Relaxed point defects in Bi2TeO5 (Aem2)

Each is one defect in a periodic cell, named by the atoms that it adds and removes. Nearby atoms may have rearranged, and its site needn't be the most stable one. Unless it was free, the lattice is the bulk crystal's, which may come from another functional.

V in place of one Te atom (Bi24O60Te11V, charge +1), loosely relaxed in HSE06:
96
Lattice="-11.5418 0 0 0 8.2209 8.2457 0 8.2209 -8.2457" pbc="T T T"
O -3.084 7.717 -7.43
O -0.085 8.224 -6.857
Te -4.337 9.41 -5.757
Bi -1.346 6.777 -5.734
Te -7.437 6.874 -5.71
Bi -10.386 9.528 -5.704
O -9.154 7.155 -5.055
O -2.986 8.794 -4.679
O -11.51 5.486 -4.488
O -6.654 5.672 -4.511
O -0.331 10.764 -4.546
O -5.212 10.468 -4.325
O -0.08 8.138 -4.102
O -8.027 10.807 -4.131
O -3.357 5.602 -3.997
O -9.227 4.344 -3.596
O -2.361 12.55 -3.599
O -6.966 8.407 -3.351
V -6.732 10.027 -3.351
Bi -10.341 6.645 -3.074
Te -4.282 6.852 -2.962
Bi -7.265 4.154 -2.891
Bi -1.265 9.543 -2.932
Bi -1.442 4.059 -2.808
Bi -10.126 12.317 -2.792
Bi -4.254 12.503 -2.793
O -2.842 7.498 -1.985
O -0.179 2.629 -1.785
O -0.303 5.573 -1.772
O -6.488 10.622 -1.787
O -11.335 10.83 -1.816
O -11.28 13.796 -1.768
O -5.057 2.414 -1.677
O -4.994 5.684 -1.663
O -6.541 13.938 -1.701
O -8.254 2.583 -1.342
O -8.132 5.627 -1.266
O -0.044 8.266 -1.343
O -3.377 10.885 -1.302
O -3.398 13.933 -1.235
O -2.423 3.884 -0.866
O -9.13 12.212 -0.892
Bi -1.274 1.46 -0.274
Te -7.225 6.928 -0.294
Te -7.372 1.369 -0.242
Bi -1.273 6.886 -0.225
Te -4.225 9.603 -0.239
Bi -10.365 9.66 -0.171
Bi -10.314 15.099 -0.195
Te -4.411 15.17 -0.238
Bi -10.195 4.131 -0.092
Bi -4.351 4.066 -0.137
Bi -7.225 12.34 -0.115
Bi -1.394 12.355 -0.061
O -8.708 7.598 0.599
O -8.852 0.756 0.693
O -2.717 9.007 0.661
O -11.363 5.615 0.95
O -6.658 2.541 1.035
O -11.326 2.666 1.007
O -0.188 10.887 0.988
O -0.248 13.841 0.969
O -6.488 5.894 1.092
O -4.955 10.711 1.085
O -5.121 14.033 1.053
O -8.102 13.876 1.267
O -3.414 5.604 1.39
O -11.465 8.272 1.365
O -8.254 10.819 1.537
O -3.471 2.587 1.659
O -9.147 4.427 1.811
O -2.424 12.52 1.834
Bi -10.19 6.734 2.442
Bi -7.231 4.237 2.535
Te -4.193 6.9 2.474
Te -7.283 9.565 2.521
Bi -1.189 9.536 2.576
Bi -4.339 12.364 2.611
Bi -1.377 4.112 2.692
Bi -10.17 12.351 2.689
O -2.62 7.427 3.316
O -8.658 8.818 3.514
O -0.096 5.525 3.719
O -11.233 10.797 3.696
O -4.943 5.854 3.841
O -6.579 10.696 3.835
O -11.537 8.193 4.121
O -8.163 5.677 4.188
O -3.428 10.821 4.163
Bi -1.219 6.746 5.209
Te -4.291 9.563 5.24
Te -7.279 6.904 5.276
Bi -10.284 9.535 5.291
O -8.738 7.5 6.248
O -2.797 8.954 6.155
O -0.01 8.235 6.889

V in place of one Te atom (Bi24O60Te11V, charge -1), loosely relaxed in HSE06:
96
Lattice="-11.5418 0 0 0 8.2209 8.2457 0 8.2209 -8.2457" pbc="T T T"
O -8.647 8.898 -7.518
O -0.027 8.176 -6.859
Bi -1.278 6.742 -5.784
Te -4.207 9.607 -5.807
Te -7.363 6.959 -5.69
Bi -10.285 9.493 -5.705
O -9.008 7.368 -4.95
O -2.703 9.03 -4.896
O -4.811 10.906 -4.624
O -11.419 5.498 -4.489
O -7.964 10.533 -4.44
O -0.146 10.833 -4.448
O -6.615 5.903 -4.33
O -3.447 5.65 -4.059
O -11.538 8.166 -4.102
O -9.17 4.248 -3.626
O -2.358 12.522 -3.591
Bi -10.253 6.752 -3.017
Te -4.313 6.928 -3.019
Bi -1.369 4.077 -2.85
Bi -7.242 4.16 -2.903
Bi -1.204 9.538 -2.941
Bi -4.31 12.359 -2.911
V -7.798 10.068 -2.775
Bi -10.023 12.178 -2.75
O -8.769 8.809 -2.159
O -2.811 7.51 -2.088
O -4.969 2.548 -1.755
O -0.222 2.614 -1.77
O -0.2 5.536 -1.791
O -11.372 13.73 -1.763
O -5.078 5.852 -1.696
O -11.323 10.822 -1.682
O -6.643 10.83 -1.731
O -6.447 14.12 -1.629
O -0.057 8.161 -1.359
O -3.365 10.782 -1.361
O -8.19 2.559 -1.334
O -8.131 5.61 -1.303
O -3.397 13.843 -1.289
O -2.418 4.379 -0.929
O -9.129 12.705 -0.822
Te -7.251 1.336 -0.29
Bi -1.339 6.668 -0.305
Te -7.267 6.92 -0.29
Te -4.282 9.576 -0.274
Bi -10.204 14.885 -0.314
Te -4.242 15.141 -0.26
Bi -1.188 1.284 -0.207
Bi -4.325 4.143 -0.158
Bi -10.343 9.463 -0.175
Bi -10.154 4.065 -0.073
Bi -1.327 12.288 -0.089
Bi -7.177 12.41 -0.116
O -8.783 7.471 0.642
O -2.858 8.902 0.692
O -2.725 15.709 0.65
O -6.489 2.506 0.957
O -11.283 2.573 0.978
O -11.373 5.519 0.96
O -6.48 5.865 1.038
O -4.981 10.75 1.007
O -0.218 10.793 1.005
O -0.131 13.724 1
O -5.005 14.094 1.095
O -3.356 2.498 1.2
O -8.159 10.816 1.349
O -11.508 8.167 1.392
O -3.39 5.584 1.517
O -8.078 13.85 1.476
O -9.114 4.244 1.821
O -2.395 12.494 1.841
Bi -10.26 6.72 2.459
Te -4.265 6.896 2.508
Te -7.297 9.581 2.453
Bi -7.189 4.045 2.565
Bi -1.227 9.508 2.555
Bi -4.31 12.377 2.575
Bi -1.356 4.039 2.738
Bi -10.195 12.305 2.695
O -2.794 7.53 3.445
O -8.776 8.954 3.365
O -0.228 5.585 3.656
O -11.352 10.823 3.745
O -6.589 10.717 3.756
O -5.016 5.855 3.877
O -0.013 8.18 4.122
O -3.379 10.782 4.105
O -8.084 5.475 4.295
Bi -1.261 6.714 5.238
Te -7.259 6.856 5.226
Te -4.267 9.58 5.222
Bi -10.325 9.527 5.29
O -8.758 7.474 6.138
O -2.817 8.955 6.179
O -11.486 8.181 6.853

V in place of one Te atom (Bi24O60Te11V, atomic moments summing to 0.9 μB), loosely relaxed in HSE06:
96
Lattice="-11.5418 0 0 0 8.2209 8.2457 0 8.2209 -8.2457" pbc="T T T"
O -0.085 8.244 -6.843
Bi -1.335 6.802 -5.746
Te -7.455 6.886 -5.655
Te -4.405 9.49 -5.735
Bi -10.357 9.554 -5.705
O -9.244 6.958 -5.123
O -3.018 8.829 -4.713
O -0.317 10.774 -4.575
O -6.662 5.613 -4.529
O -11.517 5.484 -4.437
O -5.287 10.482 -4.356
O -8.119 10.944 -4.21
O -0.067 8.165 -4.089
O -3.41 5.632 -4.046
O -7.211 8.29 -3.584
O -2.416 12.396 -3.646
O -9.222 4.268 -3.545
V -6.874 9.919 -3.305
Bi -10.348 6.686 -3.061
Te -4.296 6.886 -2.983
Bi -7.248 4.137 -2.866
Bi -1.261 9.582 -2.946
Bi -1.462 4.097 -2.778
Bi -10.095 12.33 -2.817
Bi -4.311 12.434 -2.832
O -2.821 7.481 -2.03
O -0.224 2.632 -1.798
O -0.281 5.593 -1.766
O -11.293 10.818 -1.846
O -11.269 13.82 -1.778
O -5.02 5.728 -1.686
O -6.569 10.559 -1.724
O -6.499 13.956 -1.7
O -5.018 2.425 -1.634
O -8.216 2.563 -1.303
O -0.061 8.272 -1.334
O -3.406 10.887 -1.288
O -3.417 13.857 -1.328
O -8.122 5.602 -1.238
O -9.119 12.293 -0.906
O -2.438 4.086 -0.832
Te -7.226 6.953 -0.31
Te -4.277 15.135 -0.252
Te -7.353 1.326 -0.215
Bi -1.232 1.401 -0.238
Bi -1.286 6.862 -0.235
Bi -10.364 9.638 -0.17
Te -4.245 9.589 -0.238
Bi -10.264 15.062 -0.207
Bi -10.149 4.145 -0.091
Bi -4.374 4.143 -0.105
Bi -7.202 12.326 -0.135
Bi -1.383 12.362 -0.045
O -8.726 7.584 0.607
O -2.769 15.746 0.634
O -8.846 0.722 0.705
O -2.726 9.003 0.652
O -11.336 5.633 0.922
O -11.269 2.642 0.987
O -0.181 10.88 0.958
O -0.218 13.821 1.006
O -6.649 2.474 1.087
O -6.414 5.984 1.053
O -4.98 10.672 1.1
O -4.958 14.038 1.083
O -8 13.923 1.212
O -3.418 5.639 1.432
O -11.454 8.284 1.38
O -8.236 10.841 1.537
O -3.513 2.654 1.671
O -9.143 4.441 1.811
O -2.401 12.418 1.851
Bi -10.182 6.732 2.427
Te -4.223 6.933 2.506
Te -7.293 9.568 2.524
Bi -7.256 4.145 2.633
Bi -1.19 9.573 2.559
Bi -4.336 12.357 2.609
Bi -1.41 4.11 2.684
Bi -10.138 12.417 2.724
O -2.655 7.475 3.352
O -8.691 8.845 3.504
O -0.158 5.559 3.697
O -11.226 10.822 3.665
O -4.946 5.882 3.878
O -6.578 10.671 3.856
O -0.011 8.235 4.147
O -8.173 5.684 4.227
O -3.415 10.827 4.209
Bi -1.208 6.788 5.221
Te -7.264 6.911 5.29
Bi -10.288 9.599 5.27
Te -4.282 9.566 5.274
O -2.797 8.931 6.186
O -8.711 7.517 6.279
O -11.526 8.236 6.91

Nb in place of one Bi atom (Bi23NbO60Te12, charge +2), loosely relaxed in r2SCAN+rVV10:
96
Lattice="-11.5418 0 0 0 8.2209 8.2457 0 8.2209 -8.2457" pbc="T T T"
O -8.682 8.804 -7.504
O -0.032 8.183 -6.894
Te -7.302 6.923 -5.767
Te -4.262 9.581 -5.782
Bi -1.334 6.685 -5.741
Bi -10.315 9.4 -5.591
O -8.843 7.477 -4.851
O -2.833 8.91 -4.784
O -5.023 10.77 -4.529
O -11.509 5.455 -4.367
O -6.52 5.855 -4.384
O -0.191 10.804 -4.441
O -11.522 8.131 -4.152
O -8.223 10.82 -4.214
O -3.366 5.616 -4.086
O -9.146 4.506 -3.696
O -2.4 12.563 -3.623
Te -7.332 9.614 -3.073
Bi -10.148 6.661 -2.979
Te -4.197 6.9 -3.01
Bi -7.234 4.291 -2.944
Bi -1.228 9.446 -2.913
Bi -4.351 12.372 -2.9
Bi -1.168 4.018 -2.767
Bi -10.234 12.261 -2.818
O -8.844 9.009 -2.159
O -2.623 7.373 -2.109
O -6.635 10.775 -1.768
O -6.534 14.045 -1.753
O -4.802 2.569 -1.716
O -5.008 5.802 -1.703
O -11.375 10.808 -1.671
O -11.464 13.683 -1.688
O -11.478 2.696 -1.505
O -11.286 5.249 -1.504
O -8.166 5.74 -1.396
O -11.535 8.087 -1.399
O -3.33 10.827 -1.342
O -3.418 13.86 -1.327
O -8.76 2.905 -0.998
O -9.179 12.621 -0.865
O -2.258 4.402 -0.812
Te -7.543 1.581 -0.347
Te -7.276 6.953 -0.274
Te -4.211 9.56 -0.273
Bi -10.191 14.862 -0.273
Te -4.268 15.165 -0.291
Bi -1.213 1.213 -0.185
Bi -4.223 4.175 -0.159
Bi -1.276 6.676 -0.211
Bi -10.314 9.466 -0.203
Bi -7.227 12.383 -0.164
Bi -1.326 12.265 -0.075
Nb -10.394 3.982 0.003
O -8.799 7.511 0.644
O -2.713 8.891 0.628
O -2.695 15.738 0.562
O -6.56 2.503 0.952
O -11.246 2.669 1.032
O -11.347 5.389 1.03
O -6.485 5.827 1.016
O -4.926 10.676 1.058
O -0.185 10.806 1.093
O -0.059 13.684 1.087
O -5.04 14.125 1.07
O -8.199 10.841 1.332
O -3.294 2.581 1.411
O -9.046 4.272 1.374
O -0.041 8.091 1.371
O -3.301 5.684 1.475
O -8.167 13.834 1.468
O -2.377 12.61 1.859
Bi -7.205 4.137 2.469
Bi -10.258 6.789 2.539
Te -4.274 6.921 2.493
Te -7.35 9.603 2.459
Bi -1.261 9.491 2.574
Bi -4.303 12.384 2.594
Bi -1.372 4.055 2.735
Bi -10.273 12.271 2.662
O -8.914 8.994 3.293
O -2.816 7.547 3.487
O -0.111 5.493 3.792
O -5.079 5.771 3.762
O -6.705 10.733 3.814
O -11.408 10.837 3.91
O -8.188 5.581 4.073
O -11.505 8.13 4.087
O -3.312 10.852 4.056
Te -7.318 6.864 5.137
Te -4.134 9.63 5.22
Bi -1.303 6.726 5.266
Bi -10.271 9.459 5.319
O -8.88 7.4 6.028
O -2.543 9.105 6.052
O -11.527 8.145 6.818

Nb in place of one Bi atom (Bi23NbO60Te12), loosely relaxed in r2SCAN+rVV10:
96
Lattice="-11.5418 0 0 0 8.2209 8.2457 0 8.2209 -8.2457" pbc="T T T"
O -0.029 8.278 -6.878
Te -7.334 6.865 -5.815
Bi -10.269 9.608 -5.77
Bi -1.314 6.951 -5.679
Te -4.298 9.668 -5.688
O -8.951 7.383 -5.035
O -2.657 8.963 -4.988
O -6.674 5.749 -4.469
O -0.091 10.95 -4.509
O -11.403 5.624 -4.371
O -0.009 8.314 -4.2
O -3.418 5.591 -4.12
O -4.763 10.277 -3.95
O -7.621 11.406 -3.986
O -2.383 12.074 -3.656
O -9.194 3.834 -3.617
Te -7.274 9.741 -3.158
Bi -1.369 9.779 -3.099
Te -4.255 6.849 -2.999
Bi -10.33 6.989 -2.967
Bi -7.237 3.974 -2.902
Bi -4.32 12.254 -2.888
Bi -1.348 4.185 -2.818
Bi -10.233 12.487 -2.778
O -9.033 9.444 -2.572
O -2.691 7.423 -2.164
O -6.67 13.868 -1.831
O -5.092 2.308 -1.687
O -0.092 2.751 -1.717
O -0.092 5.565 -1.66
O -4.947 5.715 -1.667
O -11.502 11.015 -1.725
O -6.55 10.416 -1.572
O -11.537 13.755 -1.627
O -8.2 2.521 -1.45
O -11.524 8.295 -1.441
O -3.356 13.896 -1.411
O -8.176 5.586 -1.331
O -3.417 10.88 -1.242
O -2.372 3.825 -0.856
O -9.209 12.105 -0.824
Te -7.349 1.094 -0.46
Bi -10.222 9.826 -0.37
Te -7.244 6.813 -0.278
Te -4.245 9.499 -0.283
Te -4.22 15.11 -0.272
Bi -1.321 1.522 -0.247
Bi -10.219 4.147 -0.192
Bi -1.177 6.965 -0.182
Bi -7.231 12.283 -0.17
Bi -10.352 15.144 -0.197
Bi -4.313 4.005 -0.096
Bi -1.348 12.389 -0.089
O -9 0.63 0.427
O -8.692 7.531 0.625
O -2.684 8.946 0.589
O -2.682 15.69 0.601
O -11.369 2.738 1.039
O -0.069 10.953 1.018
O -4.917 13.937 1.022
O -11.27 5.582 1.067
O -6.545 5.642 1.059
O -5.032 10.499 1.106
O -0.204 13.81 1.116
O -3.375 5.665 1.237
O -0.008 8.283 1.335
O -8.132 13.835 1.276
O -8.148 10.848 1.443
O -3.286 2.691 1.547
O -8.71 3.889 1.663
O -2.375 12.046 1.93
O -5.92 3.003 2.031
Te -4.367 6.735 2.419
Te -7.3 9.514 2.449
Bi -1.309 9.761 2.454
Bi -1.285 4.182 2.636
Nb -7.158 4.29 2.557
Bi -10.321 6.995 2.591
Bi -4.323 12.241 2.611
Bi -10.246 12.437 2.671
O -8.847 8.995 3.369
O -5.139 5.36 3.469
O -2.957 7.26 3.503
O -7.897 5.776 3.738
O -0.14 5.62 3.832
O -6.511 10.56 3.81
O -11.473 10.993 3.777
O -0.055 8.324 4.067
O -3.42 10.795 4.214
Te -4.295 9.476 5.221
Bi -10.254 9.772 5.206
Te -7.435 6.904 5.252
Bi -1.265 6.96 5.319
O -9.225 6.811 5.782
O -2.757 8.947 6.153
O -0.056 8.271 6.857

Nb in place of one Bi atom (Bi23NbO60Te12, charge +1, atomic moments summing to 0.7 μB), loosely relaxed in r2SCAN+rVV10:
96
Lattice="-11.5418 0 0 0 8.2209 8.2457 0 8.2209 -8.2457" pbc="T T T"
O -0.019 8.28 -6.874
Te -7.351 6.864 -5.807
Bi -1.306 6.944 -5.675
Bi -10.308 9.619 -5.716
Te -4.256 9.634 -5.709
O -8.955 7.375 -5.006
O -2.638 8.945 -4.984
O -6.676 5.734 -4.469
O -0.096 10.951 -4.49
O -11.398 5.621 -4.366
O -0.017 8.314 -4.193
O -3.406 5.622 -4.14
O -4.784 10.309 -4.027
O -7.604 11.419 -4.024
O -9.183 3.838 -3.609
O -2.371 12.075 -3.633
Te -7.287 9.758 -3.171
Bi -1.375 9.775 -3.066
Te -4.251 6.864 -3.01
Bi -10.336 6.989 -2.955
Bi -7.22 4.029 -2.947
Bi -4.317 12.239 -2.892
Bi -1.35 4.185 -2.829
Bi -10.234 12.467 -2.767
O -9.054 9.493 -2.596
O -2.695 7.442 -2.163
O -6.667 13.831 -1.858
O -0.096 2.751 -1.721
O -0.104 5.571 -1.657
O -4.94 5.71 -1.693
O -11.513 11.024 -1.716
O -5.084 2.283 -1.643
O -6.553 10.439 -1.592
O -11.506 13.771 -1.606
O -8.162 2.505 -1.404
O -8.175 5.579 -1.356
O -0.001 8.309 -1.441
O -3.347 13.885 -1.413
O -3.412 10.854 -1.254
O -2.357 3.832 -0.857
O -9.224 12.111 -0.806
Te -7.266 1.229 -0.359
Bi -10.233 9.823 -0.357
Te -7.257 6.808 -0.291
Te -4.259 9.497 -0.274
Te -4.213 15.098 -0.277
Bi -1.32 1.529 -0.248
Bi -10.266 4.167 -0.202
Bi -1.203 6.976 -0.182
Bi -7.24 12.271 -0.161
Bi -10.378 15.123 -0.182
Bi -4.295 4.034 -0.112
Bi -1.355 12.387 -0.086
O -8.791 0.624 0.549
O -8.717 7.504 0.61
O -2.706 8.942 0.611
O -2.687 15.691 0.606
O -11.377 2.736 1.044
O -6.548 5.627 1.031
O -0.079 10.95 1.02
O -4.921 13.932 1.015
O -11.306 5.584 1.072
O -5.04 10.523 1.098
O -0.186 13.815 1.1
O -3.365 5.687 1.225
O -0.018 8.288 1.337
O -8.145 13.834 1.286
O -8.168 10.836 1.447
O -3.296 2.71 1.562
O -8.74 3.911 1.653
O -6.03 2.916 1.867
O -2.364 12.057 1.934
Te -4.383 6.706 2.427
Nb -7.157 4.249 2.5
Te -7.295 9.518 2.454
Bi -1.314 9.767 2.453
Bi -10.328 6.985 2.578
Bi -4.319 12.259 2.608
Bi -1.296 4.186 2.654
Bi -10.231 12.43 2.685
O -5.158 5.278 3.413
O -8.819 8.969 3.394
O -2.996 7.203 3.55
O -7.898 5.802 3.689
O -0.138 5.616 3.848
O -6.505 10.58 3.8
O -11.468 10.983 3.778
O -0.06 8.32 4.072
O -3.419 10.84 4.251
Te -7.425 6.839 5.2
Te -4.278 9.493 5.228
Bi -10.28 9.741 5.201
Bi -1.27 6.954 5.323
O -9.177 6.864 5.817
O -2.737 8.949 6.14
O -0.044 8.281 6.864

Nb in place of one Bi atom (Bi23NbO60Te12, charge +2), relaxed in HSE06:
96
Lattice="-11.5418 0 0 0 8.2209 8.2457 0 8.2209 -8.2457" pbc="T T T"
O -2.775 7.534 -7.528
O -8.491 8.949 -7.302
O -11.516 8.221 -6.834
Bi -1.234 6.846 -5.726
Te -7.287 6.873 -5.687
Te -4.152 9.509 -5.692
Bi -10.299 9.556 -5.68
O -2.589 8.869 -4.934
O -8.796 7.457 -4.787
O -11.285 5.59 -4.472
O -0.165 10.859 -4.478
O -6.607 5.699 -4.387
O -7.519 11.313 -4.297
O -4.788 10.371 -4.152
O -0.026 8.211 -4.127
O -3.378 5.537 -4.022
O -2.388 12.287 -3.66
O -9.155 3.919 -3.598
Te -7.277 9.833 -3.149
Te -4.26 6.826 -3.01
Bi -10.322 6.859 -2.988
Bi -1.298 9.613 -3.001
Bi -7.208 4.042 -2.918
Bi -4.3 12.241 -2.903
Bi -1.37 4.092 -2.818
Bi -10.183 12.238 -2.745
O -9.04 9.807 -2.585
O -2.779 7.496 -2.115
O -0.16 5.557 -1.76
O -11.414 13.744 -1.775
O -6.611 13.955 -1.847
O -0.126 2.676 -1.718
O -6.523 10.702 -1.694
O -11.472 10.939 -1.677
O -4.93 2.471 -1.622
O -4.992 5.775 -1.64
O -8.152 5.613 -1.41
O -0.05 8.255 -1.412
O -3.422 10.831 -1.313
O -3.32 13.837 -1.285
O -8.115 2.614 -1.112
O -2.324 4.133 -0.872
O -9.207 12.518 -0.823
Te -7.287 6.844 -0.339
Te -4.288 9.537 -0.274
Bi -10.291 14.91 -0.298
Bi -1.19 1.354 -0.214
Bi -10.288 4.125 -0.236
Bi -1.289 6.844 -0.233
Bi -10.366 9.61 -0.235
Te -4.22 15.069 -0.227
Bi -4.239 4.116 -0.143
Bi -1.392 12.319 -0.098
Bi -7.252 12.394 -0.125
Te -7.127 1.548 0.025
O -8.769 7.523 0.518
O -2.797 8.929 0.646
O -11.22 2.63 1.001
O -11.373 5.564 0.969
O -6.618 5.708 1.03
O -0.166 10.856 0.987
O -0.208 13.787 0.971
O -5.053 10.606 1.06
O -4.927 13.929 1.082
O -6.552 2.845 1.327
O -0.038 8.253 1.314
O -3.295 5.712 1.387
O -8.161 10.855 1.387
O -8.139 13.873 1.436
O -3.384 2.634 1.537
O -8.916 4.319 1.734
O -2.369 12.019 1.89
Te -7.293 9.575 2.431
Nb -7.283 4.374 2.463
Te -4.47 6.673 2.463
Bi -10.38 6.881 2.499
Bi -1.324 9.744 2.457
Bi -4.307 12.22 2.616
Bi -1.356 4.09 2.671
Bi -10.145 12.309 2.727
O -5.339 5.172 3.264
O -8.79 8.981 3.362
O -0.237 5.611 3.696
O -11.397 10.864 3.737
O -7.997 5.753 3.802
O -3.34 7.17 3.824
O -6.521 10.644 3.759
O -0.03 8.212 4.093
O -3.381 10.727 4.204
Te -7.328 6.903 5.148
Bi -10.294 9.577 5.208
Bi -1.278 6.814 5.266
Te -4.242 9.511 5.328
O -8.944 7.294 5.927
O -2.722 8.944 6.223
O -0.006 8.181 6.879

Nb in place of one Bi atom (Bi23NbO60Te12, charge +1, atomic moments summing to 0.7 μB), loosely relaxed in HSE06:
96
Lattice="-11.5418 0 0 0 8.2209 8.2457 0 8.2209 -8.2457" pbc="T T T"
O -0.021 8.274 -6.861
Te -7.341 6.86 -5.785
Bi -1.302 6.936 -5.695
Bi -10.316 9.611 -5.742
Te -4.244 9.634 -5.691
O -8.904 7.396 -4.951
O -2.667 8.92 -4.941
O -0.144 10.913 -4.559
O -6.665 5.718 -4.468
O -11.359 5.635 -4.412
O -0.017 8.305 -4.173
O -3.405 5.636 -4.117
O -7.633 11.393 -4.055
O -4.789 10.342 -4.038
O -2.373 12.083 -3.66
O -9.17 3.866 -3.641
Te -7.275 9.779 -3.159
Bi -1.35 9.757 -3.086
Bi -7.226 4.038 -2.952
Te -4.254 6.85 -2.984
Bi -10.344 6.975 -2.976
Bi -4.3 12.232 -2.892
Bi -1.37 4.181 -2.806
Bi -10.21 12.468 -2.749
O -9.006 9.477 -2.55
O -2.741 7.453 -2.102
O -6.659 13.816 -1.861
O -0.135 2.722 -1.772
O -11.462 10.999 -1.781
O -5.083 2.325 -1.65
O -0.14 5.588 -1.69
O -4.947 5.693 -1.686
O -6.541 10.498 -1.607
O -11.481 13.784 -1.647
O -8.163 2.485 -1.395
O 0.001 8.306 -1.42
O -3.342 13.894 -1.371
O -8.167 5.612 -1.328
O -3.408 10.828 -1.262
O -2.378 3.856 -0.887
O -9.207 12.133 -0.835
Te -7.249 1.226 -0.368
Bi -10.248 9.813 -0.386
Bi -1.296 1.518 -0.269
Te -7.248 6.812 -0.256
Te -4.268 9.511 -0.26
Te -4.225 15.089 -0.253
Bi -10.224 4.165 -0.189
Bi -1.193 6.967 -0.197
Bi -10.393 15.11 -0.201
Bi -4.292 4.044 -0.111
Bi -7.245 12.287 -0.148
Bi -1.386 12.378 -0.084
O -8.713 0.587 0.59
O -8.672 7.545 0.654
O -2.761 8.911 0.651
O -2.757 15.736 0.67
O -11.306 2.7 0.983
O -11.254 5.598 1.034
O -0.132 10.913 0.951
O -0.242 13.835 1.047
O -4.922 13.916 1.027
O -6.555 5.641 1.063
O -5.037 10.557 1.089
O -3.39 5.691 1.241
O -8.137 13.852 1.309
O -0.024 8.272 1.355
O -8.167 10.837 1.448
O -3.304 2.694 1.576
O -8.74 3.955 1.626
O -6.072 2.923 1.857
O -2.382 12.071 1.889
Bi -1.297 9.757 2.424
Nb -7.167 4.244 2.499
Te -4.402 6.684 2.452
Te -7.293 9.55 2.468
Bi -10.338 6.975 2.559
Bi -4.31 12.261 2.605
Bi -1.328 4.183 2.671
Bi -10.207 12.424 2.702
O -5.171 5.257 3.422
O -8.776 8.96 3.423
O -3.046 7.181 3.593
O -7.886 5.784 3.717
O -11.415 10.947 3.714
O -0.184 5.637 3.802
O -6.517 10.631 3.795
O -0.059 8.31 4.089
O -3.412 10.825 4.25
Te -7.407 6.825 5.203
Te -4.282 9.516 5.248
Bi -10.291 9.726 5.175
Bi -1.268 6.943 5.302
O -9.13 6.9 5.852
O -2.783 8.938 6.186
O -0.051 8.27 6.88

Nb in place of one Bi atom (Bi23NbO60Te12), loosely relaxed in HSE06:
96
Lattice="-11.5418 0 0 0 8.2209 8.2457 0 8.2209 -8.2457" pbc="T T T"
O -0.026 8.269 -6.868
Te -7.325 6.865 -5.796
Bi -10.269 9.6 -5.809
Bi -1.306 6.94 -5.696
Te -4.283 9.677 -5.672
O -8.901 7.412 -4.983
O -2.687 8.939 -4.95
O -0.137 10.909 -4.582
O -6.661 5.739 -4.475
O -11.363 5.635 -4.413
O -0.01 8.298 -4.178
O -3.419 5.606 -4.097
O -4.763 10.334 -3.972
O -7.656 11.384 -4.015
O -2.376 12.095 -3.677
O -9.185 3.851 -3.647
Te -7.259 9.769 -3.144
Bi -1.343 9.76 -3.127
Te -4.257 6.838 -2.972
Bi -10.335 6.976 -2.986
Bi -7.247 3.975 -2.903
Bi -4.293 12.255 -2.886
Bi -1.366 4.18 -2.794
Bi -10.212 12.487 -2.759
O -8.977 9.417 -2.519
O -2.732 7.432 -2.105
O -0.131 2.721 -1.768
O -11.448 10.985 -1.793
O -6.662 13.855 -1.829
O -5.088 2.365 -1.698
O -0.128 5.58 -1.695
O -4.952 5.702 -1.658
O -11.521 13.76 -1.664
O -6.533 10.482 -1.585
O -8.202 2.508 -1.462
O -11.517 8.284 -1.416
O -3.348 13.913 -1.37
O -8.171 5.614 -1.292
O -3.407 10.854 -1.247
O -2.389 3.851 -0.882
O -9.195 12.123 -0.85
Te -7.347 1.095 -0.468
Bi -10.238 9.815 -0.398
Bi -1.294 1.508 -0.271
Te -4.254 9.514 -0.268
Bi -10.178 4.148 -0.18
Te -7.236 6.816 -0.241
Bi -1.168 6.953 -0.197
Bi -7.241 12.299 -0.154
Bi -10.361 15.131 -0.214
Te -4.228 15.108 -0.248
Bi -4.309 4.02 -0.098
Bi -1.377 12.382 -0.081
O -8.96 0.577 0.442
O -2.742 8.911 0.632
O -8.647 7.568 0.673
O -2.745 15.738 0.662
O -11.302 2.704 0.977
O -11.218 5.597 1.027
O -0.123 10.913 0.953
O -4.914 13.927 1.031
O -6.557 5.648 1.09
O -5.031 10.533 1.098
O -0.256 13.825 1.072
O -3.399 5.674 1.253
O -8.129 13.858 1.296
O -0.019 8.262 1.356
O -8.15 10.848 1.449
O -3.298 2.689 1.565
O -8.714 3.92 1.641
O -2.393 12.062 1.889
O -5.968 3.002 2.019
Te -4.382 6.717 2.446
Bi -1.295 9.747 2.426
Te -7.299 9.544 2.465
Nb -7.168 4.279 2.553
Bi -10.331 6.984 2.574
Bi -4.315 12.248 2.608
Bi -1.315 4.178 2.655
Bi -10.222 12.429 2.69
O -8.804 8.982 3.402
O -5.15 5.343 3.483
O -3.003 7.243 3.546
O -11.425 10.955 3.714
O -0.183 5.641 3.786
O -7.874 5.768 3.757
O -6.523 10.605 3.809
O -0.051 8.313 4.084
O -3.413 10.781 4.207
Te -4.297 9.508 5.242
Bi -10.267 9.755 5.178
Te -7.426 6.877 5.252
Bi -1.26 6.947 5.3
O -9.192 6.823 5.817
O -2.8 8.946 6.197
O -0.062 8.258 6.872
